Relaxed structures from a DFT study of these cases:
- Sn on In's site with added H near the interface of amorphous Al2O3 on amorphous In3GaZn2O8
- Sn on In's site near the interface of amorphous Al2O3 on amorphous In3GaZn2O8

They can include metastable forms and reference structures, such as a clean host or a free molecule. Learned potentials proposed many of the starting structures, and made any amorphous part.

A periodic cell (Al52Ga10HIn29O158SnZn20, charge +1, net moment 1 μB), relaxed in r2SCAN:
271
Lattice="11 0 0 0 11 0 0 0 26.1985" pbc="T T T"
O 7.528 9.489 0.242
O 0.319 10.075 0.208
In 8.213 3.538 0.414
O 5.516 7.17 0.605
In 2.542 3.75 0.654
Zn 3.582 0.344 0.773
Zn 6.93 0.257 0.805
O 9.213 5.198 1.004
Ga 5.712 5.285 1.046
O 5.961 3.204 1.148
In 3.446 7.465 1.109
In 9.385 9.119 1.076
O 1.297 7.742 1.16
O 3.836 5.227 1.425
In 0.082 6.029 1.426
Zn 0.033 2.421 1.636
O 9.163 2.246 1.703
O 3.258 9.679 1.738
O 3.277 2.037 1.919
Zn 1.32 9.723 1.968
O 1.025 3.98 2.279
O 5.842 0.125 2.421
O 9.449 7.502 2.401
O 0.848 0.79 2.572
O 8.852 10.527 2.573
O 6.516 5.642 2.746
Zn 8.451 5.747 2.715
In 5.317 2.131 2.791
O 3.927 7.27 3.176
Zn 4.098 5.191 3.422
Ga 10.313 0.092 3.535
Ga 2.325 1.536 3.479
Zn 8.861 2.743 3.527
O 0.564 6.511 3.623
In 4.268 9.46 3.572
O 0.245 9.444 3.658
O 7.15 1.985 3.932
O 9.433 4.519 4.013
Ga 10.201 7.745 4.11
In 7.256 10.714 4.127
O 4.685 3.527 4.219
O 6.141 8.94 4.218
O 3.539 0.369 4.285
In 0.633 4.435 4.334
Zn 2.301 7.125 4.302
O 10.042 1.53 4.607
In 6.386 6.895 4.553
O 2.636 5.289 4.836
O 1.764 2.567 4.907
O 8.529 7.136 4.988
O 2.927 8.719 5.242
Zn 1.164 9.5 5.418
O 8.86 10.189 5.543
In 6.312 2.889 5.621
O 6.839 5.002 5.676
O 10.834 8.098 5.917
Zn 4.325 0.486 6.043
O 6.361 0.507 5.988
In 8.943 5.021 6.053
In 3.16 3.861 6.164
O 0.082 4.844 6.338
O 5.162 6.941 6.277
In 9.147 1.069 6.464
Zn 1.183 1.567 6.54
O 4.526 2.352 6.629
O 8.132 2.98 6.758
In 8.851 8.418 6.775
O 1.188 10.637 6.933
Zn 0.366 6.573 7.093
In 3.855 8.239 7.124
Zn 5.877 5.492 7.316
O 10.619 1.942 7.552
O 4.329 10.288 7.632
O 9.329 6.473 7.659
O 2.126 2.847 7.75
O 1.742 7.759 7.94
O 7.18 8.788 7.947
In 6.443 10.795 8.002
O 4.19 4.691 8.06
Ga 0.894 9.468 8.297
O 8.352 0.595 8.39
In 4.006 2.538 8.701
In 7.776 2.805 8.839
O 5.947 1.712 8.983
O 6.842 4.884 8.958
O 10.168 9.213 8.994
In 0.396 3.06 9.06
O 4.391 7.966 9.219
Zn 8.665 5.683 9.273
O 9.473 3.923 9.721
In 6.579 8.083 9.791
In 3.947 10.089 9.823
Zn 2.24 7.498 9.868
O 1.822 9.661 9.909
O 3.269 1.077 10.001
In 4.773 5.267 10.002
In 9.313 0.067 10.149
O 6.083 10.089 10.302
O 10.847 1.417 10.444
O 1.775 3.792 10.449
O 8.524 7.225 10.566
Ga 10.173 8.136 10.587
Zn 1.507 0.499 10.651
O 0.507 6.912 10.747
O 4.605 3.314 10.761
O 7.968 1.708 10.88
Zn 5.969 1.82 10.984
O 3.192 6.307 11.088
O 6.006 6.508 11.192
Ga 2.981 2.822 11.584
In 9.268 3.022 11.717
O 9.893 9.636 11.713
In 1.404 5.319 11.9
O 3.827 9.468 11.97
Zn 7.748 6.284 12.144
O 2.167 1.32 12.345
In 4.521 7.443 12.328
Zn 5.714 10.275 12.348
O 5.431 1.108 12.683
O 10.96 3.52 12.655
O 8.06 4.491 12.709
O 2.828 4.096 12.941
O 6.345 8.533 12.903
O 10.122 0.919 13.452
Ga 10.499 10.035 13.472
Ga 0.872 1.628 13.561
In 2.567 9.474 13.609
H 9.294 7.588 13.664
O 0.602 8.509 13.761
O 0.581 5.742 13.876
O 8.455 7.169 13.904
O 3.387 7.504 13.986
O 5.682 3.699 14.209
Ga 5.953 1.838 14.253
Al 7.479 4.082 14.335
Al 10.933 4.179 14.287
Zn 3.896 4.361 14.422
O 7.763 2.302 14.496
O 1.252 10.917 14.482
Sn 7.167 8.675 14.698
O 6.433 10.509 14.834
O 0.928 2.863 14.888
Al 0.686 7.14 14.892
O 9.263 9.793 14.883
O 9.457 4.375 15.239
In 9.159 1.065 15.402
O 7.213 5.506 15.446
O 3.067 9.382 15.686
Al 3.609 7.614 15.82
O 4.058 5.767 15.891
Al 8.901 5.963 15.945
O 10.194 7.227 15.903
O 5.677 7.692 15.88
O 5.283 1.549 16.015
O 1.899 6.839 16.105
Al 1.813 10.506 16.225
O 3.024 3.524 16.316
Al 5.741 5.821 16.435
Al 9.759 8.899 16.388
Al 6.174 0.084 16.481
Al 1.247 2.63 16.648
O 8.028 8.424 16.63
Al 2.364 5.19 16.691
O 2.083 1.102 16.845
O 10.403 2.043 16.82
O 7.88 0.346 16.935
O 0.274 9.726 16.901
Al 4.531 2.849 17.009
O 0.641 4.357 17.014
Al 9.77 3.662 17.322
O 5.684 4.174 17.302
O 5.47 9.797 17.434
Al 6.483 8.24 17.544
O 8.855 5.232 17.584
O 8.031 2.909 17.793
O 3.821 7.737 17.822
O 6.55 6.428 17.985
Al 7.247 4.464 18.13
O 2.571 10.235 18.206
Al 7.904 1.29 18.429
O 2.525 5.325 18.439
Al 4.05 9.38 18.371
O 4.158 2.008 18.484
Al 2.512 1.101 18.724
O 1.422 2.599 18.705
Al 0.819 9.646 18.66
Al 2.68 6.974 18.957
O 6.418 0.639 19.144
O 10.201 3.544 19.145
Al 1.074 4.408 19.083
O 1.297 8.022 19.134
O 10.115 9.136 19.229
O 6.806 8.555 19.271
O 9.302 0.939 19.431
O 0.023 5.801 19.443
O 0.78 0.253 19.502
Al 10.859 1.891 19.488
Al 7.181 6.82 19.729
O 7.469 4.775 19.877
Al 9.412 5.077 19.929
Al 10.63 7.477 19.906
Al 5.024 1.564 20.002
O 8.896 6.85 20.034
O 4.49 9.367 20.143
Al 6.333 10.006 20.312
Al 9.436 10.377 20.269
O 3.288 0.89 20.429
O 3.394 6.81 20.552
O 1.806 4.328 20.877
O 5.888 6.412 20.886
O 5.884 2.852 20.974
O 7.929 10.246 21.074
O 0.429 1.942 21.22
Al 6.088 4.654 21.336
Al 4.789 7.782 21.327
Al 0.934 0.23 21.445
O 5.523 0.384 21.379
O 2.022 9.832 21.514
Al 3.742 10.48 21.502
O 9.805 4.667 21.611
Al 2.9 5.517 21.638
O 0.104 7.475 21.617
O 10.392 10.431 21.716
O 6.131 8.815 21.965
Al 1.328 3.125 22.084
O 4.317 4.593 22.198
Al 6.478 1.69 22.325
Al 1.65 8.188 22.391
Al 0.058 5.791 22.516
O 3.578 8.32 22.586
O 8.137 2.316 22.692
Al 7.51 9.607 22.67
O 7.141 4.877 22.829
O 1.837 6.33 22.788
O 2.718 2.447 23.004
Al 8.786 4.134 22.97
O 0.588 4.074 23.327
O 3.931 10.937 23.296
O 0.981 0.452 23.401
Al 10.415 10.034 23.422
Al 4.098 3.426 23.52
O 8.939 8.933 23.469
O 6.96 0.106 23.554
O 5.541 2.411 23.686
O 9.751 5.912 23.747
Al 2.606 0.892 23.878
O 0.704 8.838 23.859
O 4.949 6.456 24.037
Al 6.496 5.783 24.232
Al 4.084 7.92 24.218
Al 8.543 1.57 24.275
Al 9.188 7.405 24.416
Al 5.358 10.814 24.357
O 9.804 0.352 24.563
O 9.309 3.38 24.6
O 7.491 7.14 24.836
O 5.325 9.11 24.822
Al 0.04 3.86 24.971
O 3.963 3.404 25.301
O 2.757 8.042 25.347
Al 0.493 0.616 25.377
O 2.309 0.623 25.552
O 7.424 1.805 25.647
Al 5.644 2.599 25.59
O 6.539 4.624 25.571
Al 0.967 8.418 25.625
O 5.145 0.78 25.833
O 10.214 7.78 25.79
Al 6.493 8.232 25.834
O 0.424 2.341 25.865
O 0.987 4.965 25.969

A periodic cell (Al52Ga10HIn29O158SnZn20, charge +1, net moment 1 μB), relaxed in r2SCAN:
271
Lattice="11 0 0 0 11 0 0 0 26.1985" pbc="T T T"
O 7.535 9.486 0.247
O 0.328 10.071 0.208
In 8.218 3.536 0.416
In 2.543 3.747 0.648
O 5.519 7.16 0.604
Zn 3.605 0.339 0.788
Zn 6.949 0.256 0.817
O 9.214 5.2 1
Ga 5.713 5.276 1.05
In 3.452 7.454 1.113
In 9.392 9.118 1.081
O 5.969 3.205 1.153
O 1.306 7.737 1.167
O 3.838 5.219 1.422
In 0.082 6.031 1.431
Zn 0.033 2.436 1.63
O 9.168 2.246 1.706
O 3.267 9.668 1.736
O 3.283 2.044 1.911
Zn 1.332 9.725 1.959
O 1.026 3.987 2.277
O 5.832 0.124 2.417
O 9.432 7.502 2.406
O 0.847 0.798 2.548
O 8.84 10.541 2.556
Zn 8.441 5.747 2.708
In 5.318 2.132 2.791
O 6.51 5.636 2.753
O 3.934 7.255 3.176
Zn 4.102 5.185 3.423
Ga 10.311 0.112 3.498
Ga 2.318 1.548 3.46
Zn 8.857 2.75 3.527
O 0.556 6.515 3.623
O 0.223 9.451 3.623
In 4.273 9.457 3.569
O 7.153 1.986 3.926
O 9.423 4.525 4.007
Ga 10.182 7.743 4.111
In 7.248 10.708 4.114
O 4.678 3.519 4.218
O 6.146 8.926 4.194
O 3.503 0.359 4.265
In 0.626 4.437 4.326
Zn 2.3 7.122 4.291
O 10.047 1.529 4.597
In 6.386 6.893 4.569
O 2.634 5.294 4.839
O 1.758 2.581 4.882
O 8.522 7.135 5.006
O 2.946 8.713 5.22
Zn 1.179 9.498 5.346
In 6.296 2.873 5.619
O 8.819 10.187 5.553
O 6.818 4.992 5.679
O 6.285 0.502 5.923
O 10.835 8.114 5.894
Zn 4.247 0.505 6.031
In 8.924 5.016 6.048
In 3.145 3.872 6.172
O 0.064 4.824 6.325
O 5.184 6.966 6.322
In 9.146 1.064 6.448
Zn 1.174 1.573 6.498
O 4.504 2.357 6.634
O 8.122 2.956 6.752
In 8.863 8.428 6.805
O 1.276 10.643 6.844
Zn 0.355 6.564 7.043
In 3.849 8.256 7.125
Zn 5.849 5.465 7.317
O 10.636 1.822 7.579
O 4.294 10.305 7.631
O 2.095 2.848 7.718
O 9.325 6.459 7.654
O 1.755 7.758 7.85
O 7.141 8.818 7.937
In 6.404 10.807 7.914
O 4.178 4.69 8.089
Ga 0.912 9.488 8.195
O 8.311 0.57 8.361
In 3.953 2.539 8.708
In 7.75 2.753 8.849
O 10.155 9.184 8.799
O 6.835 4.806 8.937
O 5.895 1.652 8.953
In 0.363 3.003 9.071
Zn 8.665 5.587 9.25
O 4.326 8.053 9.3
O 9.445 3.838 9.692
Zn 2.217 7.441 9.747
In 6.573 8.14 9.785
O 1.783 9.669 9.825
In 3.914 10.154 9.826
In 4.896 5.137 10.044
In 9.259 0.056 10.123
O 3.194 1.109 10.05
Ga 10.16 8.056 10.336
O 1.82 3.663 10.397
O 8.505 7.2 10.423
O 10.792 1.381 10.456
O 6.013 10.091 10.461
O 0.513 6.882 10.627
Zn 1.417 0.421 10.68
O 4.635 3.221 10.766
O 7.929 1.663 10.869
Zn 5.957 1.691 10.967
O 3.156 6.197 10.965
O 6.013 6.554 11.133
O 9.884 9.519 11.529
Ga 2.978 2.681 11.569
In 9.254 2.914 11.816
In 1.398 5.238 11.801
In 4.352 7.536 11.964
O 3.635 9.537 11.987
Zn 7.83 6.375 12.12
O 2.083 1.207 12.377
O 10.837 3.972 12.445
Zn 5.579 10.296 12.533
O 7.953 4.533 12.591
O 5.331 1.168 12.729
O 2.86 4.026 12.859
O 5.944 8.458 13.052
O 9.981 1.388 13.33
Ga 9.933 9.031 13.303
O 8.56 7.713 13.497
Ga 0.794 1.463 13.623
In 2.403 9.628 13.624
O 0.635 8.406 13.748
O 0.891 5.692 13.997
O 3.623 7.595 14.011
H 4.502 8.038 14.076
Ga 5.885 2.037 14.219
Al 10.956 4.233 14.16
O 5.66 3.887 14.255
Al 7.512 4.212 14.268
Zn 3.812 4.422 14.384
O 7.683 2.42 14.508
Sn 7.116 8.555 14.657
O 6.475 10.434 14.747
O 1.234 10.986 14.651
O 0.92 2.896 14.76
O 9.388 9.92 14.849
Al 0.687 7.098 14.947
O 9.431 4.504 15.013
In 9.132 1.094 15.246
O 7.266 5.726 15.336
O 3.012 9.376 15.682
O 5.253 1.548 15.949
O 4.028 5.806 15.928
O 10.147 7.264 15.851
O 5.631 7.715 15.929
Al 8.954 5.935 15.961
Al 3.559 7.644 15.981
O 1.883 6.89 16.194
O 3.015 3.539 16.278
Al 9.757 8.979 16.339
Al 1.804 10.536 16.316
Al 6.179 0.075 16.359
Al 5.757 5.843 16.384
Al 1.209 2.648 16.519
O 8.024 8.491 16.587
O 10.383 2.069 16.719
Al 2.347 5.191 16.705
O 7.864 0.384 16.852
O 2.061 1.162 16.904
Al 4.535 2.86 16.965
O 0.637 4.334 17.035
O 0.269 9.72 16.97
O 5.732 4.181 17.211
Al 9.763 3.578 17.43
O 5.47 9.841 17.406
O 8.859 5.156 17.534
Al 6.502 8.277 17.535
O 8.026 2.881 17.856
O 3.817 7.781 17.875
O 6.584 6.434 17.959
Al 7.244 4.445 18.132
O 2.571 10.262 18.207
Al 7.911 1.234 18.399
Al 4.072 9.435 18.396
O 4.196 2.052 18.471
O 2.528 5.332 18.454
Al 2.524 1.159 18.74
Al 0.814 9.645 18.712
O 1.416 2.608 18.821
Al 2.684 6.979 18.992
Al 1.093 4.4 19.116
O 6.442 0.612 19.17
O 10.183 3.517 19.207
O 1.307 8.023 19.18
O 6.812 8.566 19.265
O 10.125 9.122 19.293
O 9.32 0.91 19.412
O 0.013 5.784 19.445
O 0.786 0.242 19.572
Al 10.875 1.878 19.567
Al 7.184 6.822 19.714
O 7.473 4.78 19.872
Al 10.636 7.464 19.931
Al 5.057 1.571 19.99
Al 9.413 5.067 19.977
O 8.897 6.837 20.04
O 4.505 9.382 20.16
Al 6.351 10.015 20.328
Al 9.451 10.376 20.301
O 3.334 0.9 20.41
O 3.406 6.809 20.578
O 1.806 4.349 20.918
O 5.896 6.418 20.88
O 5.902 2.86 20.973
O 7.942 10.243 21.097
O 0.416 1.934 21.297
Al 6.096 4.661 21.34
Al 4.801 7.787 21.343
O 5.541 0.394 21.398
Al 0.928 0.222 21.504
O 2.043 9.848 21.547
Al 3.762 10.505 21.512
O 9.815 4.663 21.647
O 0.12 7.453 21.639
Al 2.913 5.526 21.675
O 10.389 10.427 21.764
O 6.144 8.815 21.976
Al 1.342 3.129 22.112
O 4.331 4.59 22.208
Al 6.488 1.699 22.325
Al 1.665 8.188 22.412
Al 0.081 5.785 22.553
O 3.59 8.322 22.599
O 8.148 2.311 22.7
Al 7.521 9.6 22.689
O 7.151 4.878 22.832
O 1.859 6.338 22.829
O 2.733 2.436 23.011
Al 8.788 4.12 22.991
O 3.949 10.941 23.311
O 0.996 0.443 23.445
O 0.612 4.081 23.353
Al 4.112 3.42 23.524
O 8.94 8.915 23.495
Al 10.409 10.014 23.462
O 6.986 0.105 23.577
O 5.557 2.411 23.691
O 9.77 5.9 23.782
Al 2.625 0.89 23.906
O 0.709 8.828 23.874
O 4.959 6.457 24.031
Al 6.501 5.777 24.238
Al 4.096 7.92 24.228
Al 8.533 1.544 24.281
Al 9.193 7.389 24.441
Al 5.376 10.814 24.37
O 9.806 0.343 24.585
O 9.313 3.371 24.611
O 5.339 9.108 24.828
O 7.497 7.127 24.854
Al 0.037 3.868 24.985
O 3.971 3.4 25.302
Al 0.507 0.618 25.385
O 2.768 8.042 25.355
O 2.323 0.63 25.579
Al 5.653 2.6 25.597
O 6.539 4.611 25.568
Al 0.978 8.411 25.637
O 7.43 1.801 25.659
O 5.156 0.782 25.838
O 10.223 7.775 25.808
Al 6.501 8.226 25.844
O 0.436 2.347 25.867
O 0.99 4.973 25.977

A periodic cell (Al52Ga10HIn29O158SnZn20), relaxed in r2SCAN:
271
Lattice="11 0 0 0 11 0 0 0 26.1985" pbc="T T T"
O 7.535 9.48 0.244
O 0.322 10.072 0.209
In 8.228 3.53 0.391
In 2.551 3.768 0.635
O 5.542 7.171 0.612
Zn 6.923 0.239 0.817
Zn 3.577 0.362 0.778
O 9.22 5.197 0.993
Ga 5.728 5.284 1.04
O 5.97 3.2 1.147
In 3.471 7.476 1.098
In 9.392 9.122 1.075
O 1.319 7.743 1.154
O 3.851 5.237 1.41
In 0.084 6.046 1.408
Zn 0.04 2.453 1.615
O 9.174 2.264 1.71
O 3.269 9.69 1.736
O 3.286 2.062 1.908
Zn 1.335 9.727 1.954
O 1.033 4.009 2.262
O 5.843 0.136 2.439
O 9.448 7.511 2.41
O 0.858 0.821 2.545
O 8.85 10.54 2.566
O 6.524 5.653 2.748
Zn 8.455 5.754 2.696
In 5.33 2.145 2.799
O 3.944 7.287 3.16
Zn 4.137 5.216 3.412
Ga 10.325 0.128 3.488
Ga 2.326 1.574 3.466
Zn 8.864 2.768 3.531
O 0.573 6.545 3.616
O 0.244 9.473 3.628
In 4.287 9.483 3.569
O 7.164 2.002 3.942
O 9.445 4.545 3.999
Ga 10.198 7.768 4.125
In 7.266 10.733 4.148
O 4.715 3.555 4.2
O 6.163 8.95 4.192
O 3.52 0.39 4.263
In 0.654 4.468 4.308
Zn 2.316 7.158 4.284
O 10.053 1.539 4.59
In 6.426 6.919 4.565
O 2.665 5.327 4.811
O 1.77 2.612 4.886
O 8.546 7.176 5.018
O 2.962 8.737 5.228
Zn 1.201 9.53 5.363
In 6.313 2.903 5.641
O 8.833 10.208 5.583
O 6.85 5.026 5.677
O 10.861 8.147 5.904
Zn 4.268 0.543 6.035
O 6.302 0.531 5.953
In 8.964 5.043 6.039
In 3.146 3.948 6.192
O 0.12 4.878 6.299
O 5.203 6.995 6.287
In 9.195 1.093 6.462
Zn 1.205 1.632 6.54
O 4.488 2.416 6.601
O 8.167 2.998 6.723
In 8.882 8.463 6.867
O 1.227 10.692 6.856
Zn 0.405 6.609 7.052
In 3.906 8.284 7.145
Zn 5.886 5.529 7.325
O 10.648 1.962 7.574
O 9.384 6.475 7.622
O 4.271 10.339 7.59
O 2.119 2.922 7.739
O 1.817 7.782 7.891
In 6.418 10.844 7.968
O 4.187 4.792 8.08
O 7.2 8.837 8.06
Ga 0.965 9.497 8.204
O 8.364 0.606 8.353
In 4.002 2.631 8.7
O 5.981 1.848 8.82
In 7.833 2.836 8.838
O 10.208 9.189 8.776
O 6.859 4.885 8.919
In 0.4 3.086 9.114
Zn 8.671 5.653 9.211
O 4.406 8.087 9.289
O 9.471 3.913 9.715
Zn 2.328 7.495 9.844
O 1.815 9.71 9.843
In 3.912 10.176 9.813
O 3.236 1.166 10.014
In 6.626 8.334 10.021
In 9.346 0.111 10.087
In 4.887 5.262 10.065
O 5.983 10.445 10.101
Ga 10.221 8.079 10.348
O 10.856 1.443 10.436
O 1.854 3.75 10.433
O 8.56 7.245 10.358
O 0.58 6.908 10.639
Zn 1.471 0.474 10.699
O 4.667 3.301 10.694
Zn 5.99 1.657 10.831
O 7.989 1.676 10.854
O 3.259 6.328 11.112
O 6.101 6.514 11.221
O 10.07 9.625 11.457
Ga 3.065 2.717 11.566
In 9.275 2.88 11.903
In 1.456 5.271 11.893
Zn 8.042 6.254 12.028
O 3.792 9.543 12.009
O 6.481 8.892 12.183
In 4.597 7.522 12.281
O 2.135 1.269 12.356
O 10.83 3.973 12.528
O 5.272 1.378 12.632
Zn 5.512 10.514 12.569
O 8.04 4.508 12.738
O 2.931 4.029 12.869
O 8.947 7.657 13.123
Ga 10.169 9.048 13.222
O 10.05 1.28 13.325
Ga 0.871 1.428 13.638
O 0.786 8.354 13.727
In 2.588 9.48 13.689
O 0.937 5.611 14.032
Sn 7.333 8.605 14.047
O 3.633 7.574 14.054
Ga 5.944 2.002 14.21
Al 10.92 4.212 14.268
O 5.717 3.844 14.356
Al 7.566 4.188 14.421
Zn 3.881 4.41 14.382
O 7.754 2.373 14.496
O 6.425 10.547 14.492
O 1.319 10.895 14.583
O 0.901 2.842 14.797
O 9.35 9.788 14.785
Al 0.757 7.046 14.926
In 9.183 1.029 15.24
O 9.45 4.461 15.3
H 5.954 7.683 15.261
O 7.232 5.602 15.537
O 10.223 7.203 15.771
O 3.071 9.342 15.773
O 5.262 1.483 15.931
O 4.005 5.678 15.93
Al 3.576 7.568 15.924
O 5.515 7.538 16.143
Al 8.826 6.158 16.216
O 1.906 6.841 16.21
Al 6.177 10.966 16.198
O 2.992 3.442 16.327
Al 9.763 8.86 16.309
Al 1.8 10.467 16.286
Al 5.69 5.684 16.527
Al 1.227 2.591 16.57
O 10.385 2.014 16.738
Al 2.351 5.125 16.701
O 7.853 0.261 16.776
O 8.231 8.071 16.808
O 2.042 1.072 16.893
O 0.259 9.665 16.935
Al 4.507 2.745 16.977
O 0.641 4.305 17.021
Al 9.755 3.628 17.263
O 5.554 9.753 17.335
O 5.665 4.066 17.355
Al 6.616 8.191 17.549
O 8.861 5.179 17.713
O 8.018 2.842 17.756
O 3.796 7.716 17.882
O 6.539 6.324 18.064
Al 7.233 4.373 18.193
O 2.585 10.2 18.239
Al 7.893 1.184 18.308
Al 4.105 9.371 18.316
O 4.166 1.91 18.466
O 2.518 5.281 18.454
Al 2.498 1.068 18.738
Al 0.808 9.591 18.686
O 1.417 2.559 18.757
Al 2.661 6.936 18.975
O 10.184 3.487 19.128
Al 1.065 4.356 19.077
O 6.451 0.578 19.162
O 1.283 7.976 19.178
O 9.294 0.868 19.349
O 6.813 8.516 19.287
O 10.123 9.09 19.298
O 0.774 0.208 19.52
Al 10.845 1.85 19.477
O 0.022 5.755 19.458
Al 7.176 6.774 19.755
O 7.458 4.684 19.937
Al 9.407 5.021 19.902
Al 10.616 7.431 19.93
Al 5.033 1.509 19.987
O 8.886 6.791 20.068
O 4.513 9.355 20.125
Al 6.349 9.986 20.305
Al 9.434 10.356 20.272
O 3.281 0.867 20.453
O 3.4 6.776 20.564
O 1.809 4.302 20.893
O 5.891 6.378 20.917
O 5.852 2.811 20.98
O 7.934 10.224 21.091
O 0.406 1.907 21.231
Al 6.091 4.614 21.339
Al 4.795 7.762 21.308
Al 0.932 0.201 21.431
O 5.525 0.346 21.39
O 2.019 9.804 21.533
Al 3.744 10.445 21.498
O 9.802 4.63 21.611
Al 2.905 5.486 21.648
O 0.098 7.433 21.641
O 10.384 10.427 21.73
O 6.137 8.783 21.979
Al 1.326 3.088 22.076
O 4.322 4.567 22.218
Al 6.466 1.66 22.309
Al 1.65 8.152 22.391
Al 0.065 5.75 22.512
O 3.589 8.303 22.577
O 8.128 2.275 22.681
Al 7.517 9.575 22.675
O 7.141 4.835 22.84
O 1.849 6.305 22.8
Al 8.775 4.07 22.945
O 2.715 2.41 23.008
O 0.6 4.043 23.322
O 3.933 10.906 23.306
O 0.971 0.421 23.425
Al 10.425 10.021 23.427
Al 4.099 3.385 23.515
O 8.951 8.912 23.481
O 6.982 0.084 23.573
O 5.542 2.367 23.693
O 9.792 5.884 23.776
Al 2.602 0.856 23.877
O 0.706 8.813 23.864
O 4.963 6.447 24.066
Al 6.509 5.767 24.227
Al 4.1 7.915 24.207
Al 8.507 1.51 24.264
Al 9.216 7.382 24.418
Al 5.365 10.805 24.359
O 9.795 0.329 24.576
O 9.298 3.354 24.585
O 7.513 7.122 24.832
O 5.342 9.1 24.82
Al 0.025 3.866 24.954
O 3.974 3.39 25.298
O 2.776 8.05 25.343
Al 0.488 0.619 25.37
O 2.306 0.626 25.558
Al 5.647 2.58 25.596
O 6.554 4.618 25.575
Al 0.981 8.412 25.622
O 7.423 1.786 25.657
O 5.149 0.762 25.843
O 10.227 7.766 25.808
Al 6.513 8.217 25.822
O 0.416 2.346 25.855
O 0.985 4.966 25.956
